Relaxed surfaces of Zn4Se2TeS (I-4)

Miller indices refer to the conventional cell with roughly a = 5.7 Å, c = 11.3 Å. A slab's termination, or an adsorbate's site, needn't be the most stable one. Unless it was free, the lattice is the bulk crystal's, which may come from another functional.

A (102) slab (6 S, 12 Se, 6 Te and 24 Zn atoms), relaxed in r2SCAN+rVV10 with the first 16 atoms held:
48
Lattice="5.6636 0 0 0 15.9957 0 0 0 24.4766" pbc="T T F"
Zn 4.266 5.993 11.129
Zn 4.134 2.052 11.323
Se 0 3.976 11.272
Se 0 7.975 11.272
Zn 4.361 10.024 11.348
S 0 11.973 11.272
Zn 4.23 13.829 11.289
Te 0 15.972 11.272
Zn 1.434 11.985 13.128
Zn 1.53 0.021 13.348
S 2.832 1.97 13.272
Zn 1.398 3.826 13.289
Te 2.832 5.969 13.272
Zn 1.302 8.044 13.322
Se 2.832 9.968 13.272
Se 2.832 13.967 13.272
Te 0.109 3.992 6.911
Se 0.108 7.916 7.13
Se 0.149 12.074 7.06
S 0.047 15.923 7.214
Zn 4.788 10.017 7.63
Zn 4.656 1.853 7.746
Zn 4.465 6.026 7.755
Zn 4.631 14.007 7.755
Zn 1.419 15.99 9.071
Zn 1.402 4.018 9.194
Zn 1.379 7.825 9.212
Zn 1.237 12.064 9.235
Se 2.807 2.002 9.264
S 2.792 5.941 9.298
Te 2.817 9.991 9.254
Se 2.798 13.969 9.288
Se 5.629 0 15.247
Zn 4.153 1.99 15.278
Se 5.631 3.962 15.269
S 5.626 7.978 15.258
Te 5.656 11.933 15.296
Zn 4.312 6.033 15.436
Zn 4.152 9.814 15.384
Zn 4.147 14.037 15.367
Zn 1.704 8.002 16.732
Zn 1.777 4.04 16.828
Zn 1.728 15.844 16.849
Zn 1.999 11.977 16.884
S 2.923 13.985 17.325
Se 2.895 6.054 17.421
Se 2.942 9.886 17.489
Te 2.976 1.937 17.627

A (110) slab (6 S, 12 Se, 6 Te and 24 Zn atoms), relaxed in r2SCAN+rVV10:
48
Lattice="8.0095 0 0 0 11.2942 0 0 0 26.2743" pbc="T T F"
S 2.263 2.624 6.948
Se 1.778 8.248 6.86
Zn 0.71 9.96 7.738
Zn 3.207 4.284 7.793
Te 7.991 5.32 8.756
Te 4.052 10.983 8.751
Zn 2.243 1.594 8.96
Zn 1.763 7.268 9.044
Se 0.067 0.297 9.208
Se 3.927 5.918 9.219
Zn 6.165 6.779 9.607
Zn 5.838 1.174 9.668
Zn 0.106 9.925 11.048
Se 2.084 2.813 11.135
S 5.962 2.895 11.146
Zn 0.015 4.183 11.075
Zn 4.026 4.252 11.065
S 1.917 8.488 11.084
Zn 3.854 9.855 11.065
Se 6.049 8.563 11.169
Zn 1.841 7.19 13.035
Te 7.987 0.137 13.137
Zn 5.811 1.559 13.07
Se 0.017 5.572 13.135
Te 4.027 5.784 13.137
Se 3.988 11.219 13.139
Zn 2.163 1.542 13.24
Zn 6.203 7.206 13.204
Se 5.966 2.916 15.106
Se 1.92 8.46 15.139
S 6.053 8.542 15.128
S 2.088 2.841 15.19
Zn 0.15 4.208 15.209
Zn 3.899 4.278 15.226
Zn 3.99 9.83 15.199
Zn 7.988 9.899 15.21
Zn 6.176 6.821 16.606
Zn 5.849 1.132 16.667
Se 0.078 0.271 17.055
Se 3.938 5.944 17.067
Zn 2.241 1.621 17.23
Zn 1.762 7.241 17.314
Te 7.962 5.336 17.523
Te 4.023 10.967 17.518
Zn 3.294 4.313 18.537
Zn 0.798 9.931 18.482
S 1.742 8.271 19.326
Se 2.227 2.6 19.414

A (001) slab (3 S, 6 Se, 3 Te and 12 Zn atoms), relaxed in r2SCAN+rVV10 with the first 12 atoms held:
24
Lattice="5.6636 0 0 0 5.6636 0 0 0 31.2013" pbc="T T F"
Zn 1.434 1.53 12.777
Zn 4.23 4.134 12.777
Se 2.832 0 14.1
S 0 2.832 14.1
Zn 4.361 1.398 15.422
Zn 1.302 4.266 15.422
Se 0 0 16.923
Te 2.832 2.832 16.923
Zn 1.398 1.302 18.424
Zn 4.266 4.361 18.424
S 2.832 0 19.747
Se 0 2.832 19.747
Zn 1.385 1.338 8.215
Se 5.526 2.985 8.281
S 2.951 5.557 8.384
Zn 4.169 1.439 9.719
Zn 1.524 4.219 9.721
Se 2.834 2.823 11.252
Te 0.009 5.663 11.267
Zn 4.173 1.401 21.104
Zn 1.492 4.269 21.105
Se 3.052 3.045 22.557
Zn 1.427 1.535 22.844
Te 5.444 5.44 22.798

A (103) slab (8 S, 16 Se, 8 Te and 32 Zn atoms), relaxed in r2SCAN+rVV10 with the first 22 atoms held:
64
Lattice="10.5868 0 0 3.0298 10.9144 0 0 0 26.801" pbc="T T F"
Zn 1.368 1.108 11.43
Zn 2.883 6.566 11.43
Te 4.527 4.621 11.833
Te 6.042 10.078 11.833
Zn 5.373 0.096 12.289
Zn 6.887 5.553 12.289
Se 8.306 3.572 12.617
Se 9.821 9.029 12.617
Zn 10.612 4.383 12.871
Zn 12.127 9.84 12.871
Se 1.497 2.523 13.4
Se 3.012 7.98 13.4
Zn 3.768 3.244 13.877
Zn 5.283 8.702 13.877
S 5.276 1.474 14.184
S 6.791 6.932 14.184
Zn 7.41 2.37 14.565
Zn 8.925 7.827 14.565
Te 9.054 0.425 14.968
Te 10.569 5.883 14.968
Zn 0.828 1.358 15.424
Zn 2.343 6.815 15.424
Se 10.582 0.02 6.874
S 5.329 4.248 7.844
Zn 1.983 0.37 7.921
S 6.724 9.802 7.86
Te 9.112 3.158 8.3
Te 10.596 8.635 8.35
Zn 4.368 6.046 8.488
Zn 8.728 10.301 8.731
Zn 7.342 4.871 8.806
Zn 12.671 10.131 8.835
Se 2.271 2.322 9.448
Zn 11.135 4.011 9.534
Se 3.635 7.913 9.505
Zn 4.581 3.053 9.742
Zn 6.025 8.615 9.687
Se 6.099 1.232 10.249
Se 7.549 6.749 10.267
Zn 8.407 2.061 10.611
Zn 9.883 7.587 10.588
S 9.807 0.215 11.01
S 11.3 5.703 11.054
Se 3.785 4.84 15.76
Se 5.298 10.279 15.785
Zn 6.059 5.793 16.146
Zn 4.524 0.269 16.152
Se 7.543 3.836 16.504
Se 9.068 9.221 16.578
Zn 9.833 4.482 17.042
Zn 11.367 10.039 17.096
S 11.337 2.724 17.338
Zn 3.003 3.212 17.337
S 2.402 8.29 17.253
Zn 6.851 2.129 18.022
Zn 4.775 9.287 18.023
Zn 8.278 7.52 18.092
Zn 11.561 7.087 18.313
Te 5.859 6.952 18.448
Te 4.438 1.504 18.485
Zn 10.651 1.018 18.833
Se 8.31 0.567 19.03
Se 9.811 5.908 19.095
Se 4.505 10.536 19.953

A (102) slab (9 S, 18 Se, 9 Te and 36 Zn atoms), relaxed in r2SCAN+rVV10 with the first 24 atoms held:
72
Lattice="5.6636 0 0 0 15.9957 0 0 0 30.4749" pbc="T T F"
Zn 1.434 11.985 13.128
Zn 1.53 0.021 13.348
S 2.832 1.97 13.272
Zn 1.398 3.826 13.289
Te 2.832 5.969 13.272
Zn 1.302 8.044 13.322
Se 2.832 9.968 13.272
Se 2.832 13.967 13.272
Zn 4.266 1.982 15.128
Se 0 3.964 15.271
Zn 4.361 6.014 15.347
S 0 7.963 15.271
Zn 4.23 9.819 15.288
Te 0 11.962 15.271
Zn 4.134 14.037 15.322
Se 0 15.961 15.271
Zn 1.434 7.975 17.127
Te 2.832 1.959 17.271
Zn 1.302 4.034 17.321
Se 2.832 5.958 17.271
Se 2.832 9.957 17.271
Zn 1.53 12.006 17.347
S 2.832 13.955 17.271
Zn 1.398 15.811 17.288
Te 0.125 3.99 6.871
Se 0.168 12.08 7.039
Se 0.127 7.913 7.097
S 0.069 15.915 7.201
Zn 4.825 10.018 7.619
Zn 4.691 1.851 7.73
Zn 4.493 6.023 7.739
Zn 4.647 14.005 7.752
Zn 1.439 4.022 9.137
Zn 1.444 15.985 9.055
Se 2.829 1.999 9.232
Zn 1.412 7.817 9.168
Te 2.838 9.988 9.224
Zn 1.266 12.065 9.207
S 2.824 5.939 9.287
Se 2.825 13.968 9.299
Zn 4.284 5.984 11.147
Se 0.026 3.964 11.209
Se 0.033 7.975 11.225
S 0.021 11.959 11.238
Zn 4.114 2.066 11.315
Zn 4.351 10.014 11.338
Zn 4.263 13.826 11.311
Te 0.02 15.99 11.254
Zn 4.256 13.968 19.137
Zn 4.393 2.018 19.324
S 0.029 3.97 19.338
Zn 4.21 5.803 19.293
Te 0.027 7.938 19.307
Zn 4.152 10.021 19.305
Se 0.018 11.956 19.298
Se 0.025 15.944 19.3
Se 2.828 1.984 21.243
Zn 1.357 3.972 21.338
Se 2.824 5.947 21.306
S 2.822 9.96 21.259
Te 2.842 13.917 21.319
Zn 1.342 0.032 21.392
Zn 1.347 11.793 21.405
Zn 1.512 8.018 21.468
Zn 4.561 9.988 22.737
Zn 4.649 6.023 22.849
Zn 4.578 1.832 22.858
Zn 4.863 13.961 22.888
S 0.11 15.972 23.344
Se 0.086 8.045 23.445
Se 0.131 11.869 23.505
Te 0.158 3.914 23.67
